Relaxed surfaces of MnMoO4 (C2/m)

Miller indices refer to the conventional cell with roughly a = 10.5 Å, b = 9.5 Å, c = 7.2 Å, beta = 106.3°. A slab's termination, or an adsorbate's site, needn't be the most stable one. Unless it was free, the lattice is the bulk crystal's, which may come from another functional.

A (110) slab with OH added as an adsorbate (1 H, 16 Mn, 16 Mo and 65 O atoms, net moment 1 μB), relaxed in r2SCAN+U with the first 28 atoms held:
98
Lattice="8.9698 0 0 0.1161 11.104 0 0 0 26.8993" pbc="T T F"
O 4.433 3.544 6.33
O 8.974 9.098 6.334
O 1.501 3.444 6.428
O 6.041 8.996 6.428
O 7.422 0.556 6.523
O 1.371 0.672 6.483
O 2.998 6.107 6.532
O 5.915 6.223 6.488
O 7.25 3.613 6.649
O 0.146 6.043 6.637
O 4.573 0.49 6.66
Mn 3.105 1.976 6.724
Mn 7.648 7.527 6.725
O 2.82 9.165 6.656
Mn 8.739 2.152 6.818
Mn 4.313 7.705 6.823
Mo 5.763 4.475 7.029
Mo 1.334 10.029 7.031
Mo 1.605 5.156 7.068
Mo 6.152 10.706 7.072
O 3.264 1.933 8.764
O 8.681 2.51 8.832
O 5.493 4.537 8.762
O 1.753 4.975 8.804
O 7.831 7.474 8.763
O 4.264 8.064 8.837
O 1.062 10.1 8.763
O 6.321 10.517 8.805
Mo 3.509 1.705 10.479
Mo 8.288 2.413 10.535
Mo 8.052 7.24 10.481
Mo 3.872 7.959 10.54
O 8.142 0.63 10.825
O 4.962 0.806 10.804
O 6.755 3.194 10.84
Mn 2.008 4.888 10.848
O 3.731 6.173 10.832
O 0.544 6.362 10.837
O 2.339 8.744 10.825
Mn 0.913 10.285 10.825
Mn 5.347 4.738 10.852
Mn 6.546 10.441 10.852
O 2.139 0.772 11.092
O 6.693 6.294 11.081
O 3.638 3.374 11.25
O 8.153 8.911 11.252
O 0.59 3.386 11.381
O 5.155 8.92 11.38
O 0.765 10.532 12.999
O 2.16 4.994 13.125
O 5.17 5.039 13.152
O 6.719 10.546 13.152
O 8.086 2.047 13.313
O 3.617 7.624 13.296
O 5.262 1.998 13.483
O 2.082 2.181 13.548
Mn 3.782 3.464 13.548
Mn 8.329 9.023 13.51
O 3.578 10.73 13.533
Mn 0.445 3.641 13.569
O 0.787 7.516 13.554
O 6.601 7.713 13.615
Mn 4.987 9.187 13.565
Mo 1.928 0.4 13.839
Mo 6.702 1.119 13.907
O 7.915 5.147 13.869
Mo 2.263 6.659 13.902
Mo 6.397 5.981 14.076
O 1.54 0.291 15.541
O 8.579 8.986 15.544
O 6.878 0.929 15.636
O 4.127 3.311 15.565
O 0.558 3.726 15.622
O 2.485 6.415 15.615
O 4.836 9.419 15.61
O 5.902 6.044 15.774
Mo 4.193 3.186 17.31
Mo 0.092 3.858 17.31
Mo 8.713 8.76 17.272
Mo 4.564 9.444 17.345
O 7.53 4.705 17.438
Mn 1.47 0.653 17.557
Mn 7.099 0.836 17.68
Mn 6.039 6.152 17.74
Mn 2.69 6.389 17.659
O 1.208 7.886 17.691
O 3.089 10.325 17.74
O 2.749 2.293 17.813
O 5.617 2.291 17.826
O 4.391 7.698 17.85
O 7.325 7.763 17.762
O 8.841 2.127 17.895
O 4.278 4.921 17.877
O 8.814 10.455 17.946
O 1.317 4.857 18.1
O 5.914 10.338 18.056
O 6.145 6.068 19.515
H 6.768 6.734 19.833

A (110) slab with O added as an adsorbate (16 Mn, 16 Mo and 65 O atoms, net moment 2 μB), relaxed in r2SCAN+U with the first 28 atoms held:
97
Lattice="8.9698 0 0 0.1161 11.104 0 0 0 26.8993" pbc="T T F"
O 4.433 3.544 6.33
O 8.974 9.098 6.334
O 1.501 3.444 6.428
O 6.041 8.996 6.428
O 7.422 0.556 6.523
O 1.371 0.672 6.483
O 2.998 6.107 6.532
O 5.915 6.223 6.488
O 7.25 3.613 6.649
O 0.146 6.043 6.637
O 4.573 0.49 6.66
Mn 3.105 1.976 6.724
Mn 7.648 7.527 6.725
O 2.82 9.165 6.656
Mn 8.739 2.152 6.818
Mn 4.313 7.705 6.823
Mo 5.763 4.475 7.029
Mo 1.334 10.029 7.031
Mo 1.605 5.156 7.068
Mo 6.152 10.706 7.072
O 3.264 1.933 8.764
O 8.681 2.51 8.832
O 5.493 4.537 8.762
O 1.753 4.975 8.804
O 7.831 7.474 8.763
O 4.264 8.064 8.837
O 1.062 10.1 8.763
O 6.321 10.517 8.805
Mo 3.51 1.705 10.478
Mo 8.286 2.414 10.535
Mo 8.053 7.24 10.481
Mo 3.871 7.959 10.54
O 8.141 0.632 10.828
O 4.964 0.807 10.804
O 6.754 3.194 10.841
Mn 2.007 4.887 10.848
O 3.729 6.174 10.835
O 0.543 6.358 10.831
O 2.339 8.743 10.826
Mn 0.914 10.285 10.825
Mn 5.347 4.739 10.852
Mn 6.544 10.44 10.852
O 2.142 0.77 11.091
O 6.692 6.297 11.083
O 3.636 3.375 11.249
O 8.153 8.912 11.25
O 0.587 3.386 11.384
O 5.152 8.919 11.386
O 0.768 10.534 12.997
O 2.158 4.99 13.133
O 5.169 5.037 13.15
O 6.718 10.544 13.155
O 8.084 2.042 13.324
O 3.613 7.619 13.31
O 5.26 1.998 13.483
O 2.078 2.183 13.543
Mn 3.78 3.464 13.545
O 0.779 7.509 13.512
Mn 8.328 9.022 13.503
O 3.579 10.731 13.548
Mn 0.438 3.64 13.572
O 6.598 7.716 13.631
Mn 4.983 9.184 13.572
Mo 1.927 0.404 13.841
Mo 6.697 1.116 13.912
O 7.912 5.15 13.872
Mo 2.249 6.661 13.9
Mo 6.391 5.98 14.08
O 1.531 0.307 15.541
O 8.679 8.997 15.521
O 6.863 0.922 15.642
O 4.101 3.299 15.563
O 0.515 3.715 15.63
O 2.436 6.433 15.622
O 4.844 9.401 15.62
O 5.894 6.026 15.776
Mo 4.164 3.172 17.309
Mo 0.053 3.855 17.316
Mo 8.72 8.759 17.252
Mo 4.56 9.422 17.352
O 7.489 4.715 17.457
Mn 1.453 0.639 17.558
O 7.279 7.797 17.644
Mn 7.073 0.832 17.688
Mn 2.673 6.374 17.662
O 1.178 7.859 17.732
O 3.067 10.28 17.722
O 2.729 2.265 17.814
O 5.598 2.294 17.829
Mn 6.066 6.173 17.768
O 8.809 2.128 17.905
O 4.229 4.901 17.881
O 4.396 7.668 17.858
O 8.801 10.454 17.93
O 1.289 4.841 18.097
O 5.881 10.347 18.074
O 6.135 6.042 19.404

A (110) slab with O2H added as an adsorbate (1 H, 16 Mn, 16 Mo and 66 O atoms, net moment 1 μB), relaxed in r2SCAN+U with the first 28 atoms held:
99
Lattice="8.9698 0 0 0.1161 11.104 0 0 0 26.8993" pbc="T T F"
O 4.433 3.544 6.33
O 8.974 9.098 6.334
O 1.501 3.444 6.428
O 6.041 8.996 6.428
O 7.422 0.556 6.523
O 1.371 0.672 6.483
O 2.998 6.107 6.532
O 5.915 6.223 6.488
O 7.25 3.613 6.649
O 0.146 6.043 6.637
O 4.573 0.49 6.66
Mn 3.105 1.976 6.724
Mn 7.648 7.527 6.725
O 2.82 9.165 6.656
Mn 8.739 2.152 6.818
Mn 4.313 7.705 6.823
Mo 5.763 4.475 7.029
Mo 1.334 10.029 7.031
Mo 1.605 5.156 7.068
Mo 6.152 10.706 7.072
O 3.264 1.933 8.764
O 8.681 2.51 8.832
O 5.493 4.537 8.762
O 1.753 4.975 8.804
O 7.831 7.474 8.763
O 4.264 8.064 8.837
O 1.062 10.1 8.763
O 6.321 10.517 8.805
Mo 3.51 1.705 10.479
Mo 8.289 2.413 10.535
Mo 8.053 7.242 10.481
Mo 3.872 7.959 10.54
O 8.144 0.629 10.825
O 4.965 0.81 10.806
O 6.757 3.196 10.841
Mn 2.009 4.889 10.845
O 3.732 6.172 10.827
O 0.544 6.364 10.84
O 2.338 8.743 10.823
Mn 0.914 10.285 10.825
Mn 6.546 10.442 10.85
Mn 5.347 4.737 10.85
O 2.143 0.769 11.094
O 6.694 6.295 11.083
O 3.637 3.374 11.251
O 8.156 8.912 11.253
O 0.594 3.384 11.379
O 5.155 8.924 11.377
O 0.767 10.534 13.004
O 2.159 4.996 13.125
O 5.171 5.036 13.141
O 6.718 10.549 13.153
O 8.085 2.048 13.307
O 3.617 7.624 13.277
O 5.261 2.001 13.491
Mn 3.782 3.466 13.547
Mn 8.328 9.025 13.512
O 3.582 10.731 13.539
O 2.081 2.181 13.552
Mn 0.446 3.641 13.564
O 0.792 7.524 13.564
O 6.601 7.719 13.598
Mn 4.988 9.187 13.564
Mo 1.931 0.4 13.843
O 7.928 5.153 13.838
Mo 6.703 1.121 13.906
Mo 2.268 6.662 13.898
Mo 6.407 5.983 14.051
O 1.545 0.287 15.546
O 8.546 8.982 15.548
O 6.887 0.93 15.636
O 4.115 3.316 15.568
O 0.53 3.72 15.623
O 2.506 6.42 15.61
O 4.822 9.389 15.616
O 5.929 6.041 15.749
Mo 4.184 3.184 17.312
Mo 0.084 3.852 17.315
Mo 8.713 8.766 17.277
Mo 4.567 9.43 17.353
O 7.514 4.688 17.46
Mn 1.473 0.645 17.563
Mn 7.1 0.838 17.679
Mn 6.055 6.125 17.74
Mn 2.686 6.388 17.652
O 1.209 7.887 17.685
O 2.745 2.284 17.817
O 5.609 2.289 17.823
O 7.336 7.788 17.815
O 3.094 10.311 17.751
O 8.842 2.123 17.903
O 4.264 4.915 17.886
O 4.401 7.686 17.878
O 5.919 10.336 18.047
O 8.825 10.462 17.951
O 1.314 4.855 18.088
O 6.077 6.002 19.569
O 7.382 6.059 20.069
H 7.532 7.017 20.125

A (110) slab with O2H added as an adsorbate (1 H, 16 Mn, 16 Mo and 66 O atoms, net moment 1 μB), relaxed in r2SCAN+U with the first 28 atoms held:
99
Lattice="8.9698 0 0 0.1161 11.104 0 0 0 26.8993" pbc="T T F"
O 4.433 3.544 6.33
O 8.974 9.098 6.334
O 1.501 3.444 6.428
O 6.041 8.996 6.428
O 7.422 0.556 6.523
O 1.371 0.672 6.483
O 2.998 6.107 6.532
O 5.915 6.223 6.488
O 7.25 3.613 6.649
O 0.146 6.043 6.637
O 4.573 0.49 6.66
Mn 3.105 1.976 6.724
Mn 7.648 7.527 6.725
O 2.82 9.165 6.656
Mn 8.739 2.152 6.818
Mn 4.313 7.705 6.823
Mo 5.763 4.475 7.029
Mo 1.334 10.029 7.031
Mo 1.605 5.156 7.068
Mo 6.152 10.706 7.072
O 3.264 1.933 8.764
O 8.681 2.51 8.832
O 5.493 4.537 8.762
O 1.753 4.975 8.804
O 7.831 7.474 8.763
O 4.264 8.064 8.837
O 1.062 10.1 8.763
O 6.321 10.517 8.805
Mo 3.509 1.704 10.479
Mo 8.287 2.413 10.535
Mo 8.053 7.242 10.481
Mo 3.871 7.96 10.539
O 8.141 0.631 10.829
O 4.963 0.808 10.806
O 6.754 3.193 10.839
Mn 2.006 4.888 10.848
O 3.729 6.175 10.834
O 0.544 6.362 10.835
O 2.338 8.743 10.828
Mn 0.913 10.284 10.826
Mn 5.345 4.738 10.851
Mn 6.544 10.44 10.853
O 2.14 0.77 11.093
O 6.693 6.295 11.081
O 3.633 3.374 11.249
O 8.154 8.914 11.249
O 0.589 3.385 11.384
O 5.151 8.922 11.383
O 0.764 10.535 13.002
O 2.159 4.993 13.134
O 5.177 5.029 13.134
O 6.717 10.546 13.158
O 8.081 2.046 13.322
O 3.624 7.614 13.308
O 5.256 1.997 13.488
Mn 3.781 3.466 13.547
O 0.793 7.527 13.532
Mn 8.327 9.025 13.513
O 3.577 10.727 13.546
O 2.08 2.18 13.551
Mn 0.443 3.639 13.571
O 6.603 7.718 13.598
Mn 4.986 9.185 13.574
Mo 1.926 0.4 13.845
Mo 6.696 1.119 13.913
O 7.928 5.156 13.854
Mo 2.258 6.663 13.904
Mo 6.403 5.983 14.051
O 1.533 0.292 15.545
O 8.578 8.958 15.548
O 6.867 0.927 15.643
O 4.114 3.316 15.569
O 0.531 3.709 15.628
O 2.456 6.43 15.624
O 4.827 9.389 15.625
O 5.907 6.045 15.744
Mo 4.172 3.185 17.314
Mo 0.067 3.847 17.314
Mo 8.711 8.76 17.282
O 7.491 4.677 17.437
Mo 4.555 9.427 17.36
Mn 1.459 0.646 17.562
Mn 7.08 0.835 17.687
Mn 6.042 6.123 17.733
Mn 2.669 6.386 17.663
O 1.197 7.883 17.73
O 3.075 10.306 17.743
O 2.73 2.287 17.812
O 5.594 2.289 17.834
O 7.323 7.789 17.805
O 8.826 2.119 17.907
O 4.249 4.917 17.889
O 4.387 7.683 17.881
O 8.808 10.46 17.944
O 1.288 4.855 18.096
O 5.897 10.339 18.064
O 6.099 6.017 19.563
O 7.419 6.009 20.023
H 7.639 6.955 20.032

A (110) slab (16 Mn, 16 Mo and 64 O atoms), relaxed in r2SCAN+U with the first 28 atoms held:
96
Lattice="8.9698 0 0 0.1161 11.104 0 0 0 26.8993" pbc="T T F"
O 4.433 3.544 6.33
O 8.974 9.098 6.334
O 1.501 3.444 6.428
O 6.041 8.996 6.428
O 7.422 0.556 6.523
O 1.371 0.672 6.483
O 2.998 6.107 6.532
O 5.915 6.223 6.488
O 7.25 3.613 6.649
O 0.146 6.043 6.637
O 4.573 0.49 6.66
Mn 3.105 1.976 6.724
Mn 7.648 7.527 6.725
O 2.82 9.165 6.656
Mn 8.739 2.152 6.818
Mn 4.313 7.705 6.823
Mo 5.763 4.475 7.029
Mo 1.334 10.029 7.031
Mo 1.605 5.156 7.068
Mo 6.152 10.706 7.072
O 3.264 1.933 8.764
O 8.681 2.51 8.832
O 5.493 4.537 8.762
O 1.753 4.975 8.804
O 7.831 7.474 8.763
O 4.264 8.064 8.837
O 1.062 10.1 8.763
O 6.321 10.517 8.805
Mo 3.51 1.704 10.48
Mo 8.299 2.413 10.537
Mo 8.057 7.253 10.483
Mo 3.873 7.965 10.54
O 8.153 0.627 10.823
O 4.974 0.825 10.819
O 6.77 3.202 10.837
Mn 5.345 4.736 10.831
Mn 2.009 4.897 10.846
O 3.726 6.178 10.819
O 0.547 6.375 10.843
O 2.341 8.752 10.829
Mn 0.918 10.288 10.832
Mn 6.551 10.449 10.85
O 2.151 0.763 11.108
O 6.69 6.318 11.1
O 3.63 3.369 11.253
O 8.172 8.92 11.252
O 0.621 3.376 11.364
O 5.16 8.933 11.369
O 5.189 5.002 13.04
O 0.767 10.549 13.038
O 2.181 5.005 13.146
O 6.724 10.557 13.147
O 8.082 2.064 13.276
O 3.648 7.621 13.265
O 8.01 5.171 13.542
Mn 8.343 9.027 13.549
O 3.588 10.728 13.546
O 5.264 1.999 13.591
O 2.082 2.192 13.582
Mn 3.8 3.476 13.551
Mn 0.466 3.639 13.56
O 0.832 7.546 13.616
O 6.622 7.742 13.579
Mn 5.006 9.19 13.562
Mo 1.943 0.405 13.864
Mo 6.731 1.119 13.915
Mo 6.485 5.956 13.866
Mo 2.306 6.669 13.916
O 1.582 0.298 15.574
O 6.997 0.894 15.628
O 4.034 3.42 15.598
O 0.311 3.85 15.628
O 6.127 5.851 15.576
O 2.593 6.436 15.625
O 8.55 8.986 15.597
O 4.846 9.398 15.629
Mo 4.222 3.23 17.329
Mo 8.757 8.784 17.325
Mo 0.067 3.909 17.366
Mo 4.606 9.461 17.367
Mn 1.525 0.677 17.586
Mn 6.068 6.228 17.589
Mn 7.16 0.857 17.665
O 5.691 2.34 17.725
Mn 2.733 6.408 17.663
O 1.263 7.899 17.699
O 7.557 4.765 17.772
O 3.131 10.327 17.776
O 8.895 2.158 17.905
O 2.844 2.273 17.89
O 4.464 7.712 17.909
O 7.389 7.816 17.895
O 1.408 4.838 18.046
O 4.339 4.938 17.976
O 5.954 10.381 18.043
O 8.879 10.489 17.98
